Relaxed point defects in Ba6Ga2O9 (I4/m)

Each is one defect in a periodic cell, named by the atoms that it adds and removes. Nearby atoms may have rearranged, and its site needn't be the most stable one. Unless it was free, the lattice is the bulk crystal's, which may come from another functional.

One O vacancy (Ba24Ga8O35, charge +2), loosely relaxed in r2SCAN:
67
Lattice="-7.2532 -7.2532 0 7.2532 -7.2532 0 0 0 11.6417" pbc="T T T"
Ba -2.319 -8.442 0.025
O -7.246 -7.253 0.015
Ba -4.924 -6.063 0.026
Ba 2.325 -6.06 0.016
Ba 1.202 -2.333 0.021
Ba -1.209 -4.891 0.088
Ba -1.228 -12.223 0.189
O 1.26 -11.626 1.714
O -4.44 -8.47 1.718
O 2.79 -8.471 1.71
O 1.197 -4.432 1.728
O -1.171 -10.025 1.782
O -2.822 -6.045 1.75
O 4.396 -6.049 1.771
O -1.209 -2.766 1.76
Ba -0.016 -7.268 2.8
Ba 0.001 -0.078 2.814
Ga 0.046 -10.866 2.925
Ga -3.638 -7.266 2.902
Ga 3.58 -7.273 2.904
Ga -0.004 -3.624 2.917
Ba 3.646 -10.848 2.993
Ba 3.593 -3.604 3.001
O -0.766 -12.132 4.038
O -2.442 -8.08 4.084
O 4.729 -8.118 4.121
O -4.869 -6.483 4.06
O 2.383 -6.458 4.087
O -0.819 -4.837 4.08
O 0.812 -2.421 4.094
O 0.831 -9.702 4.184
Ba 1.36 -12.15 5.732
O -3.605 -10.869 5.79
Ba -1.343 -9.648 5.778
Ba -4.82 -8.564 5.794
Ba 2.497 -8.512 5.761
Ba -2.427 -5.95 5.79
Ba 4.853 -5.912 5.759
Ba 1.304 -4.821 5.799
Ba -1.296 -2.441 5.831
O 3.585 -10.865 5.911
O -0.713 -11.796 7.378
O 4.936 -7.957 7.515
O 2.356 -6.508 7.532
O -2.287 -8.024 7.584
O -4.796 -6.482 7.554
O -0.88 -4.763 7.567
O 0.868 -2.434 7.57
Ba 3.52 -3.624 8.628
Ga -3.577 -7.272 8.73
Ga 3.65 -7.246 8.685
Ba -3.46 -3.721 8.654
Ga 0.004 -3.6 8.734
Ba 0.081 -0.153 8.844
Ba -0.053 -6.989 8.889
Ga -0.21 -11.167 8.955
O 1.258 -11.697 9.822
O 2.82 -8.548 9.754
O -4.422 -8.487 9.881
O -2.755 -6.067 9.92
O 4.449 -6.003 9.858
O 1.163 -4.506 9.879
O -1.16 -2.756 9.913
O -1.275 -10.147 9.961
Ba 1.188 -9.541 11.611
Ba 4.913 -8.435 11.612
O -0.005 -7.216 11.636

One O vacancy (Ba24Ga8O35, charge +1, atomic moments summing to 0.5 μB), relaxed in r2SCAN:
67
Lattice="-7.2532 -7.2532 0 7.2532 -7.2532 0 0 0 11.6417" pbc="T T T"
Ba -1.199 -12.195 0.038
Ba -2.315 -8.449 0.007
O -7.243 -7.255 0
O 0.002 -7.231 0.009
Ba -4.915 -6.062 0.02
Ba 2.323 -6.052 0.013
Ba -1.197 -4.904 0.073
O 1.26 -11.651 1.735
O -4.435 -8.48 1.722
O 2.792 -8.462 1.721
O 1.217 -4.414 1.729
O -1.182 -10.055 1.755
O -2.816 -6.048 1.765
O 4.425 -6.044 1.752
O -1.206 -2.779 1.762
Ba -0.011 -7.266 2.818
Ba -0.016 -0.047 2.811
Ga 0.028 -10.881 2.915
Ga -3.635 -7.278 2.909
Ga 3.599 -7.258 2.901
Ga 0.012 -3.613 2.918
Ba -3.627 -10.867 2.989
Ba 3.641 -10.852 2.999
O -0.786 -12.122 4.057
O -2.428 -8.094 4.087
O 4.758 -8.102 4.108
O -4.858 -6.484 4.077
O 2.388 -6.458 4.087
O -0.795 -4.839 4.079
O 0.812 -2.406 4.102
O 0.809 -9.695 4.155
Ba 1.328 -12.14 5.76
O -3.612 -10.88 5.813
Ba -1.335 -9.685 5.808
Ba -4.821 -8.56 5.83
Ba 2.476 -8.532 5.773
Ba -2.43 -5.953 5.786
Ba 4.842 -5.941 5.785
Ba 1.301 -4.82 5.817
Ba -1.3 -2.432 5.834
O 3.591 -10.873 5.868
O -0.774 -11.991 7.489
O 4.879 -8 7.527
O 2.347 -6.517 7.541
O -2.331 -8.026 7.557
O -4.798 -6.448 7.563
O -0.86 -4.775 7.555
O 0.814 -2.386 7.572
Ba 3.617 -3.643 8.65
Ga -3.589 -7.27 8.73
Ga 3.618 -7.272 8.706
Ba -3.519 -3.718 8.66
Ga -0.003 -3.589 8.733
Ga -0.005 -10.886 8.768
Ba -7.227 -7.238 8.822
Ba -0.063 -7.04 8.89
O 2.827 -8.551 9.818
O 1.206 -11.733 9.891
O -1.244 -10.121 9.921
O -4.4 -8.492 9.888
O -2.759 -6.069 9.917
O 4.408 -6.042 9.885
O 1.182 -4.479 9.873
O -1.203 -2.807 9.928
Ba 1.198 -9.57 11.615
Ba 4.916 -8.44 11.62
Ba 1.204 -2.328 11.621

One Ba vacancy (Ba23Ga8O36, charge -2), relaxed in r2SCAN:
67
Lattice="-7.2532 -7.2532 0 7.2532 -7.2532 0 0 0 11.6417" pbc="T T T"
O -0.018 -0.034 -0.001
O -4.397 -8.456 1.725
O -2.891 -5.96 1.741
O 4.482 -6.003 1.734
O 1.221 -4.436 1.714
O 1.1 -11.882 1.836
O 2.838 -8.418 1.819
O -1.229 -2.819 1.751
O -1.334 -10.099 1.853
Ba 0.14 -7.401 2.702
Ba 0.005 -14.466 2.793
Ga -0.039 -10.901 2.912
Ba 3.454 -10.809 2.909
Ga -3.606 -7.23 2.907
Ga 3.689 -7.21 2.924
Ga -0.01 -3.654 2.902
Ba 3.603 -3.635 2.987
O 0.854 -9.708 4.071
O -2.377 -8.021 4.08
O 4.9 -8.013 4.112
O -4.843 -6.483 4.108
O 2.461 -6.416 4.104
O -0.754 -4.891 4.084
O 0.811 -2.433 4.076
O -0.826 -12.068 4.155
Ba 1.305 -12.081 5.818
O -3.618 -10.834 5.819
O 3.618 -10.849 5.815
Ba -1.292 -9.66 5.819
Ba -4.827 -8.552 5.818
Ba 2.449 -8.539 5.817
Ba -2.412 -5.93 5.819
Ba 4.813 -5.928 5.819
Ba 1.301 -4.816 5.819
Ba -1.303 -2.438 5.819
O -0.826 -12.071 7.483
O 4.9 -8.013 7.525
O -4.841 -6.481 7.529
O 2.46 -6.417 7.532
O 0.856 -9.711 7.566
O -2.376 -8.02 7.559
O -0.757 -4.886 7.551
O 0.812 -2.433 7.562
Ga -0.038 -10.903 8.725
Ba 3.455 -10.811 8.727
Ga -3.605 -7.229 8.732
Ga 3.689 -7.211 8.712
Ga -0.011 -3.654 8.735
Ba 3.602 -3.635 8.651
Ba 0.005 -14.466 8.846
Ba 0.142 -7.405 8.936
O 1.1 -11.883 9.802
O -1.333 -10.098 9.783
O 2.836 -8.419 9.816
O -4.397 -8.456 9.911
O -2.893 -5.958 9.898
O 4.481 -6.004 9.903
O 1.219 -4.438 9.921
O -1.229 -2.818 9.887
Ba -1.053 -12.055 11.64
Ba -2.211 -8.502 11.64
Ba 4.866 -8.454 11.639
O -0.074 -7.151 11.639
Ba 2.314 -6.201 11.639
Ba -4.946 -6.029 11.64
Ba -1.235 -4.907 11.639
Ba 1.213 -2.328 11.639

One Ba vacancy (Ba23Ga8O36, charge -1, atomic moments summing to 0.9 μB), loosely relaxed in r2SCAN:
67
Lattice="-7.2532 -7.2532 0 7.2532 -7.2532 0 0 0 11.6417" pbc="T T T"
O -0.026 -0.031 0.002
O -4.394 -8.449 1.715
O -2.879 -5.963 1.733
O 4.475 -6.01 1.732
O 1.216 -4.439 1.709
O -1.236 -2.831 1.749
O 2.841 -8.402 1.805
O 1.099 -11.894 1.853
O -1.338 -10.102 1.854
Ba 0.12 -7.366 2.726
Ba 0.014 -14.474 2.803
Ga -0.039 -10.895 2.916
Ba 3.471 -10.825 2.919
Ga -3.6 -7.231 2.899
Ga 3.686 -7.207 2.936
Ga -0.009 -3.661 2.902
Ba 3.591 -3.628 3.001
O 0.86 -9.696 4.059
O -2.376 -8.022 4.075
O 4.9 -8.016 4.108
O -4.835 -6.478 4.096
O 2.453 -6.418 4.102
O -0.751 -4.899 4.082
O 0.812 -2.438 4.069
O -0.827 -12.065 4.153
Ba 1.307 -12.092 5.822
O -3.622 -10.83 5.821
O 3.612 -10.849 5.816
Ba -1.3 -9.67 5.824
Ba -4.835 -8.549 5.816
Ba 2.457 -8.538 5.821
Ba -2.421 -5.923 5.825
Ba 4.809 -5.922 5.822
Ba 1.307 -4.813 5.821
Ba -1.306 -2.441 5.82
O -0.826 -12.067 7.484
O 4.898 -8.014 7.53
O -4.834 -6.478 7.53
O 2.452 -6.42 7.535
O 0.86 -9.703 7.581
O -2.373 -8.022 7.562
O -0.752 -4.893 7.55
O 0.814 -2.433 7.565
Ba 3.602 -3.629 8.639
Ga -0.041 -10.902 8.728
Ba 3.458 -10.831 8.723
Ga -3.602 -7.229 8.732
Ga 3.686 -7.208 8.707
Ga -0.005 -3.659 8.73
Ba 0.017 -14.459 8.835
Ba 0.117 -7.378 8.911
O 1.097 -11.894 9.798
O -1.337 -10.105 9.79
O 2.839 -8.411 9.826
O -4.398 -8.448 9.917
O -2.884 -5.964 9.904
O 4.48 -6.014 9.909
O 1.218 -4.439 9.924
O -1.231 -2.826 9.882
Ba -1.043 -12.048 11.638
Ba -2.216 -8.514 11.635
Ba 4.878 -8.463 11.637
O -0.077 -7.136 11.638
Ba 2.31 -6.2 11.633
Ba -4.941 -6.033 11.637
Ba -1.218 -4.899 11.632
Ba 1.211 -2.328 11.638

One Ga vacancy (Ba24Ga7O36, charge -3), relaxed in r2SCAN:
67
Lattice="-7.2532 -7.2532 0 7.2532 -7.2532 0 0 0 11.6417" pbc="T T T"
Ba 1.129 -9.629 0.044
Ba -1.207 -4.94 0.021
Ba 1.206 -2.312 0.016
Ba -1.119 -12.128 0.07
Ba 4.925 -8.458 0.054
Ba 2.325 -6.043 0.057
O 1.581 -11.661 1.435
O -1.552 -10.071 1.451
O -4.48 -8.429 1.712
O 2.733 -8.392 1.749
O -2.768 -6.087 1.713
O 1.254 -4.363 1.727
O -1.25 -2.882 1.727
O 4.511 -6.11 1.754
Ba -0.032 -14.304 2.865
Ba 0.019 -7.502 2.863
Ga -3.627 -7.256 2.874
Ga 3.621 -7.253 2.946
Ga 0 -3.627 2.909
Ba 3.41 -10.903 2.956
Ba -3.401 -10.843 2.955
O -2.489 -8.147 4.071
O 4.792 -8.114 4.104
O -4.768 -6.367 4.066
O 2.448 -6.404 4.11
O -0.745 -4.875 4.091
O 0.74 -2.374 4.093
O -0.79 -12.463 4.374
O 0.791 -9.325 4.386
Ba 1.248 -12.001 5.755
Ba -1.253 -9.754 5.776
Ba -4.837 -8.552 5.767
Ba -2.42 -5.952 5.762
Ba 1.311 -4.833 5.796
Ba -1.316 -2.42 5.802
Ba 2.486 -8.528 5.905
Ba 4.762 -5.982 5.896
O -3.587 -3.641 5.899
O 3.585 -3.611 5.894
O -2.379 -8.027 7.5
O -4.872 -6.472 7.497
O -0.778 -4.852 7.545
O 0.774 -2.396 7.548
O -0.814 -12.116 7.596
O 0.806 -9.639 7.61
O 4.883 -8.054 7.667
O 2.376 -6.442 7.669
Ba 3.61 -10.875 8.645
Ba 3.635 -3.638 8.647
Ga -0.005 -10.883 8.732
Ga -3.628 -7.251 8.654
Ga -0.003 -3.624 8.73
Ba 0.007 -14.486 8.817
Ba -0.005 -7.257 8.815
Ga 3.63 -7.249 8.808
O -4.434 -8.506 9.792
O -2.822 -5.998 9.795
O 1.233 -11.697 9.858
O -1.246 -10.081 9.863
O 1.224 -4.403 9.913
O -1.232 -2.851 9.915
O 2.852 -8.498 9.96
O 4.408 -6.005 9.967
Ba -2.353 -8.391 11.555
O 0.016 -7.212 11.558
Ba -4.901 -6.117 11.564
O -0.016 -0.04 11.569

One Ga vacancy (Ba24Ga7O36, charge -2, atomic moments summing to 0.9 μB), relaxed in r2SCAN:
67
Lattice="-7.2532 -7.2532 0 7.2532 -7.2532 0 0 0 11.6417" pbc="T T T"
Ba 1.14 -9.619 0.032
Ba -1.2 -4.934 0.043
Ba 1.198 -2.318 0.032
Ba -1.131 -12.132 0.075
Ba 4.926 -8.46 0.051
Ba 2.326 -6.042 0.056
O 1.385 -11.756 1.472
O -1.361 -9.964 1.494
O -4.417 -8.472 1.7
O -2.835 -6.042 1.703
O 1.263 -4.367 1.738
O -1.252 -2.87 1.735
O 2.757 -8.423 1.762
O 4.482 -6.081 1.77
Ba -0.038 -14.276 2.845
Ba 0.032 -7.553 2.842
Ga -3.628 -7.256 2.867
Ga 0.001 -3.624 2.911
Ba 3.358 -10.895 2.975
Ba -3.369 -10.845 2.977
Ga 3.62 -7.255 2.955
O -2.457 -8.12 4.056
O 4.838 -8.049 4.117
O 2.403 -6.473 4.125
O -4.806 -6.397 4.051
O -0.749 -4.879 4.085
O 0.744 -2.362 4.085
O -0.922 -12.244 4.319
O 0.921 -9.537 4.341
Ba 1.249 -12.017 5.752
Ba -1.255 -9.744 5.768
Ba -4.837 -8.554 5.77
Ba -2.416 -5.952 5.76
Ba 1.306 -4.823 5.78
Ba -1.311 -2.432 5.788
Ba 2.488 -8.538 5.927
Ba 4.758 -5.972 5.91
O -3.604 -3.647 5.872
O 3.599 -3.61 5.859
O -2.389 -8.044 7.504
O -4.859 -6.455 7.503
O -0.782 -4.851 7.544
O 0.778 -2.396 7.549
O -0.805 -12.117 7.578
O 0.789 -9.635 7.598
O 4.863 -8.071 7.644
O 2.41 -6.417 7.647
Ba -3.627 -3.632 8.645
Ba 3.623 -3.638 8.645
Ga -0.01 -10.884 8.729
Ga -3.625 -7.251 8.657
Ga -0.004 -3.624 8.731
Ba 0.006 -14.498 8.823
Ba -0.001 -7.239 8.818
Ga 3.637 -7.247 8.804
O -4.451 -8.48 9.814
O -2.799 -6.027 9.819
O 1.232 -11.689 9.863
O -1.249 -10.094 9.876
O 2.838 -8.486 9.949
O 1.223 -4.408 9.914
O -1.231 -2.849 9.918
O 4.429 -6.017 9.964
Ba -2.346 -8.392 11.543
O 0.015 -7.225 11.59
Ba -4.906 -6.114 11.553
O -0.015 -0.025 11.611

One interstitial O atom (Ba24Ga8O37, charge -2), relaxed in r2SCAN:
69
Lattice="-7.2532 -7.2532 0 7.2532 -7.2532 0 0 0 11.6417" pbc="T T T"
Ba -1.196 -12.21 0.002
Ba 1.271 -9.675 0
Ba 4.832 -8.523 0
Ba -2.297 -8.449 0.001
O -0.001 -7.253 0
Ba 2.296 -6.058 0.001
Ba -4.832 -5.98 -0.001
Ba -1.272 -4.832 0
O -3.626 -3.626 0.006
Ba 1.196 -2.298 0
O 0.001 0 0.001
O 1.084 -11.822 1.786
O -1.257 -10.089 1.766
O -4.419 -8.508 1.764
O 2.684 -8.336 1.784
O -2.685 -6.168 1.787
O 4.416 -5.994 1.766
O 1.258 -4.416 1.764
O -1.084 -2.685 1.786
Ba 3.625 -10.877 2.739
Ba 0.002 -7.254 2.78
Ba -0.001 -0.001 2.78
Ga -0.05 -10.91 2.933
Ga -3.598 -7.302 2.933
Ga 3.595 -7.203 2.932
Ga 0.05 -3.597 2.932
Ba 3.625 -3.625 3.015
O -0.841 -12.096 4.139
O 0.791 -9.684 4.074
O -2.412 -8.094 4.138
O 4.821 -8.043 4.073
O -4.825 -6.463 4.074
O 2.408 -6.413 4.139
O -0.79 -4.823 4.073
O 0.841 -2.411 4.139
Ba 1.337 -12.085 5.823
Ba -1.292 -9.714 5.821
Ba 2.421 -8.59 5.823
Ba -4.794 -8.544 5.822
Ba 4.791 -5.961 5.822
Ba -2.42 -5.916 5.822
Ba 1.291 -4.793 5.823
O -3.627 -3.627 5.828
O 3.626 -3.626 5.825
Ba -1.339 -2.421 5.823
O -0.84 -12.097 7.506
O -2.407 -8.091 7.505
O 2.409 -6.414 7.506
O 0.837 -2.408 7.505
O 0.788 -9.683 7.569
O 4.826 -8.041 7.568
O -4.824 -6.464 7.57
O -0.79 -4.824 7.569
Ba 3.627 -3.63 8.629
Ga -0.05 -10.909 8.711
Ga -3.596 -7.303 8.711
Ga 3.597 -7.205 8.711
Ga 0.048 -3.596 8.71
Ba 0.001 -7.252 8.861
Ba 7.251 -7.253 8.862
Ba -3.626 -3.626 8.901
O 1.085 -11.821 9.857
O -1.259 -10.091 9.878
O -4.415 -8.513 9.877
O 2.686 -8.339 9.858
O -2.686 -6.168 9.859
O 4.417 -5.997 9.878
O 1.257 -4.416 9.876
O -1.086 -2.687 9.859

One interstitial O atom (Ba24Ga8O37, charge -1, atomic moments summing to 0.8 μB), loosely relaxed in r2SCAN:
69
Lattice="-7.2532 -7.2532 0 7.2532 -7.2532 0 0 0 11.6417" pbc="T T T"
Ba -1.211 -12.185 0.002
Ba 1.229 -9.641 0.001
Ba 4.877 -8.502 0.001
Ba -2.319 -8.439 0.001
O -0.002 -7.253 0.001
Ba 2.316 -6.069 0.001
Ba -4.879 -6.005 0
Ba -1.229 -4.864 0.001
O -3.627 -3.627 0.003
Ba 1.21 -2.322 0
O 0 0 0.001
O 1.094 -11.793 1.763
O -1.249 -10.072 1.754
O -4.431 -8.486 1.756
O 2.728 -8.38 1.76
O -2.733 -6.124 1.761
O 4.428 -6.019 1.756
O 1.249 -4.433 1.752
O -1.092 -2.711 1.764
Ba 3.627 -10.876 2.836
Ba 0.002 -7.253 2.796
Ba -0.002 -0.002 2.801
Ga -0.045 -10.899 2.925
Ga -3.61 -7.28 2.926
Ga 3.607 -7.226 2.925
Ga 0.046 -3.608 2.924
Ba 3.626 -3.627 3.015
O -0.845 -12.091 4.122
O 0.801 -9.682 4.07
O -2.41 -8.078 4.116
O 4.824 -8.065 4.074
O -4.829 -6.444 4.075
O 2.409 -6.428 4.118
O -0.8 -4.827 4.069
O 0.846 -2.417 4.123
Ba 1.323 -12.071 5.823
Ba -1.289 -9.704 5.822
Ba 2.425 -8.588 5.822
Ba -4.801 -8.539 5.823
Ba 4.8 -5.965 5.82
Ba -2.425 -5.917 5.822
Ba 1.288 -4.804 5.822
O -3.628 -3.627 5.825
O 3.626 -3.625 5.821
Ba -1.325 -2.436 5.821
O -0.847 -12.089 7.521
O -2.409 -8.078 7.525
O 2.41 -6.428 7.527
O 0.843 -2.415 7.521
O 0.798 -9.679 7.575
O 4.829 -8.061 7.569
O -4.826 -6.442 7.57
O -0.801 -4.825 7.573
Ba 3.628 -3.627 8.628
Ga -0.047 -10.898 8.719
Ga -3.608 -7.281 8.718
Ga 3.61 -7.226 8.717
Ga 0.045 -3.607 8.719
Ba 0.001 -14.504 8.842
Ba -0.001 -7.252 8.848
Ba -3.627 -3.63 8.808
O 1.092 -11.794 9.879
O -1.25 -10.073 9.892
O -4.429 -8.488 9.887
O 2.732 -8.382 9.882
O -2.729 -6.126 9.883
O 4.43 -6.019 9.888
O 1.248 -4.434 9.889
O -1.095 -2.714 9.88

One interstitial Ba atom (Ba25Ga8O36, charge +2), loosely relaxed in r2SCAN:
69
Lattice="-7.2532 -7.2532 0 7.2532 -7.2532 0 0 0 11.6417" pbc="T T T"
Ba -1.19 -12.137 0.042
Ba -2.37 -8.438 0.041
O -0.003 -7.255 0.013
O 7.251 -7.252 0.018
Ba 2.367 -6.073 0.038
Ba 1.179 -2.368 0.04
Ba 3.623 -10.881 0.499
O 1.367 -11.583 1.637
O 2.919 -8.623 1.638
O -2.929 -5.885 1.639
O -1.373 -2.925 1.641
O -1.141 -10.056 1.758
O -4.452 -8.393 1.756
O 4.444 -6.113 1.759
O 1.138 -4.449 1.756
Ba -0.002 -7.256 2.843
Ba 0 -0.002 2.843
Ga 0.123 -10.884 2.882
Ga 3.62 -7.379 2.884
Ga -3.628 -7.129 2.884
Ga -0.127 -3.625 2.884
Ba 3.623 -3.626 2.966
Ba 3.623 -10.876 3.55
O -0.71 -12.131 4.018
O -2.38 -7.962 4.018
O 2.372 -6.546 4.02
O 0.706 -2.379 4.02
O 0.924 -9.724 4.111
O 4.782 -8.179 4.111
O -4.788 -6.329 4.112
O -0.929 -4.786 4.112
Ba -1.305 -9.686 5.741
Ba -4.826 -8.556 5.741
Ba 4.818 -5.95 5.739
Ba 1.301 -4.822 5.739
O 3.624 -3.626 5.674
Ba 1.253 -12.089 5.913
Ba 2.415 -8.51 5.915
Ba -2.42 -5.997 5.912
Ba -1.262 -2.418 5.913
O 3.623 -10.881 6.052
O -0.865 -12.099 7.553
O 0.734 -9.652 7.569
O -2.411 -8.115 7.553
O 4.852 -7.991 7.569
O -4.858 -6.514 7.569
O 2.407 -6.391 7.556
O -0.743 -4.853 7.567
O 0.857 -2.408 7.555
Ba -3.629 -3.629 8.624
Ba 3.624 -3.628 8.606
Ga -0.058 -10.889 8.726
Ga -3.621 -7.307 8.725
Ba -0.003 -7.251 8.746
Ba 7.25 -7.252 8.747
Ga 3.615 -7.203 8.729
Ga 0.047 -3.618 8.727
O 1.198 -11.681 9.899
O -1.259 -10.083 9.929
O -4.426 -8.508 9.928
O 2.826 -8.461 9.9
O -2.828 -6.052 9.899
O 4.423 -5.999 9.928
O 1.251 -4.424 9.928
O -1.21 -2.83 9.9
Ba 0.937 -9.482 11.489
Ba 5.022 -8.191 11.491
Ba -5.028 -6.315 11.489
Ba -0.94 -5.026 11.493

One interstitial Ba atom (Ba25Ga8O36, charge +3, atomic moments summing to 0.9 μB), loosely relaxed in r2SCAN:
69
Lattice="-7.2532 -7.2532 0 7.2532 -7.2532 0 0 0 11.6417" pbc="T T T"
Ba -1.192 -12.125 0.044
Ba -2.383 -8.443 0.044
O -0.003 -7.254 0.008
O 7.252 -7.253 0.007
Ba 2.378 -6.067 0.041
Ba 1.186 -2.382 0.042
Ba 3.623 -10.876 0.478
O 1.361 -11.572 1.624
O 2.935 -8.614 1.627
O -2.939 -5.886 1.638
O -1.362 -2.932 1.628
O 4.46 -6.114 1.75
O -1.133 -10.04 1.75
O -4.466 -8.386 1.754
O 1.13 -4.465 1.752
Ga 0.12 -10.875 2.88
Ga 3.634 -7.372 2.879
Ba 0.001 -7.269 2.857
Ga -3.637 -7.134 2.89
Ga -0.122 -3.633 2.881
Ba 0 0.001 2.86
Ba -3.623 -10.878 2.974
Ba 3.616 -10.877 3.53
O -0.718 -12.118 4.011
O -2.388 -7.969 4.016
O 2.389 -6.538 4.013
O 0.716 -2.397 4.018
O 0.928 -9.719 4.106
O 4.794 -8.179 4.101
O -4.797 -6.33 4.111
O -0.933 -4.789 4.104
Ba -1.305 -9.679 5.745
Ba -4.832 -8.557 5.75
Ba 4.822 -5.951 5.741
Ba 1.298 -4.832 5.744
O 3.622 -3.625 5.683
Ba 1.254 -12.082 5.904
Ba 2.423 -8.511 5.907
Ba -2.429 -5.996 5.906
Ba -1.265 -2.426 5.909
O 3.622 -10.881 6.035
O -0.862 -12.087 7.557
O 0.75 -9.647 7.578
O -2.421 -8.107 7.563
O 4.859 -7.999 7.571
O -4.868 -6.505 7.579
O 2.409 -6.399 7.563
O -0.76 -4.856 7.575
O 0.849 -2.414 7.564
Ba -3.623 -3.629 8.611
Ba 3.619 -3.635 8.604
Ga -0.056 -10.88 8.726
Ga -3.635 -7.307 8.732
Ba 7.246 -7.254 8.738
Ba -0.004 -7.245 8.737
Ga 3.627 -7.203 8.725
Ga 0.043 -3.626 8.73
O 1.204 -11.663 9.913
O -1.251 -10.073 9.929
O -4.435 -8.507 9.934
O 2.854 -8.471 9.911
O -2.856 -6.046 9.917
O 4.429 -6.006 9.931
O 1.24 -4.435 9.931
O -1.217 -2.851 9.921
Ba 0.926 -9.481 11.489
Ba 5.026 -8.18 11.496
Ba -5.029 -6.324 11.503
Ba -0.933 -5.028 11.498

One interstitial Ga atom (Ba24Ga9O36, charge +3), loosely relaxed in r2SCAN:
69
Lattice="-7.2532 -7.2532 0 7.2532 -7.2532 0 0 0 11.6417" pbc="T T T"
Ba -1.21 -12.187 0.024
Ba -2.32 -8.465 0.026
O -0.001 -7.252 0.022
O 7.252 -7.252 0.022
Ba 2.317 -6.042 0.025
Ba 1.214 -2.313 0.026
Ga 3.624 -10.876 1.423
O 1.757 -11.412 1.628
O 3.088 -9.006 1.629
O -3.091 -5.491 1.63
O -1.758 -3.085 1.63
O -0.932 -10.062 1.735
O -4.446 -8.183 1.737
O 4.446 -6.322 1.731
O 0.927 -4.446 1.735
Ba -0.005 -14.498 2.787
Ba -0.008 -7.245 2.789
Ba 3.635 -3.649 2.839
Ga 0.311 -10.853 2.877
Ga 3.656 -7.564 2.876
Ga -3.653 -6.939 2.876
Ga -0.315 -3.653 2.877
O -0.565 -12.152 3.904
O -2.355 -7.815 3.905
O 2.353 -6.686 3.898
O 0.564 -2.352 3.899
Ba -3.626 -3.63 4.016
O 1.06 -9.754 4.168
O 4.749 -8.315 4.17
O -4.751 -6.197 4.172
O -1.061 -4.746 4.175
O 3.628 -3.629 5.325
Ba -1.302 -9.676 5.621
Ba -4.83 -8.564 5.624
Ba 4.835 -5.955 5.622
Ba 1.305 -4.835 5.621
Ba 1.197 -12.1 6.07
Ba 2.401 -8.449 6.063
Ba -2.403 -6.052 6.07
Ba -1.202 -2.404 6.062
O -3.627 -3.626 6.391
O -1.037 -11.987 7.475
O -2.521 -8.292 7.469
O 2.523 -6.215 7.474
O 1.035 -2.522 7.472
O 0.635 -9.602 7.56
O 4.902 -7.894 7.566
O -4.905 -6.622 7.557
O -0.633 -4.903 7.562
Ba -3.624 -10.875 8.558
Ga -0.192 -10.845 8.687
Ga -3.66 -7.448 8.684
Ga 3.66 -7.061 8.689
Ga 0.193 -3.66 8.69
Ba -7.249 -7.256 8.807
Ba -0.004 -7.257 8.809
Ba -3.63 -3.632 8.817
O 1.046 -11.753 9.78
O 2.75 -8.298 9.782
O -2.749 -6.212 9.776
O -1.045 -2.75 9.78
O -1.293 -10.063 9.97
O -4.446 -8.544 9.967
O 4.443 -5.96 9.971
O 1.293 -4.443 9.972
Ba 1.109 -9.549 11.409
Ba 4.961 -8.368 11.413
Ba -4.956 -6.14 11.411
Ba -1.121 -4.958 11.413

One interstitial Ga atom (Ba24Ga9O36, charge +1), loosely relaxed in r2SCAN:
69
Lattice="-7.2532 -7.2532 0 7.2532 -7.2532 0 0 0 11.6417" pbc="T T T"
Ba -1.233 -12.215 0.041
Ba -4.92 -6.072 0.021
Ba 2.302 -6.072 0.026
Ba 1.21 -2.342 0.015
O -7.214 -7.23 0.091
Ga 2.949 -10.37 0.969
O 1.438 -11.312 1.655
O -1.136 -10.008 1.66
O 2.708 -8.605 1.661
O -4.408 -8.517 1.764
O 4.441 -6.25 1.756
O -2.704 -6.143 1.764
O 1.325 -4.412 1.792
O -1.078 -2.726 1.762
Ba -0.06 -7.288 2.783
Ba -0.083 -0.144 2.818
Ga 0.079 -10.751 2.872
Ga 3.58 -7.424 2.913
Ga -3.589 -7.302 2.923
Ga 0.1 -3.598 2.92
Ba -3.519 -10.892 2.965
Ba -3.121 -3.88 3.401
O -0.716 -12.114 3.878
O 2.362 -6.592 4.04
O -4.763 -6.385 4.044
O 4.736 -8.298 4.086
O -2.394 -8.091 4.129
O -0.803 -4.827 4.054
O 0.771 -9.61 4.154
O 0.79 -2.395 4.161
O -3.588 -10.912 5.683
Ba 4.835 -5.991 5.682
Ba 1.343 -4.831 5.719
Ba 1.313 -12.091 5.753
Ba -4.782 -8.556 5.772
Ba -1.287 -9.702 5.862
Ba 2.43 -8.593 5.887
Ba -2.39 -6.03 5.967
O -3.559 -3.681 5.993
Ba -1.241 -2.405 6.014
O -0.846 -12.174 7.398
O -4.828 -6.456 7.512
O 2.455 -6.365 7.503
O -0.717 -4.817 7.532
O -2.399 -8.072 7.601
O 4.883 -7.961 7.557
O 0.947 -2.44 7.567
O 0.795 -9.73 7.669
Ba 3.554 -3.653 8.596
Ga -0.136 -11.022 8.651
Ba 3.536 -10.898 8.726
Ga -3.653 -7.261 8.728
Ga 3.646 -7.164 8.701
Ga 0.074 -3.605 8.733
Ba -7.17 -7.227 8.822
Ba 0.018 -7.045 8.759
O -1.371 -10.203 9.828
O 2.763 -8.355 9.844
O -1.152 -2.747 9.831
O 1.009 -11.878 9.863
O -4.499 -8.418 9.916
O -2.851 -6.02 9.874
O 4.424 -5.99 9.932
O 1.221 -4.465 9.924
Ba 0.8 -9.432 11.095
Ba 4.985 -8.382 11.506
O -0.087 -7.142 11.524
Ba -2.409 -8.418 11.607
Ba -1.276 -4.839 11.633
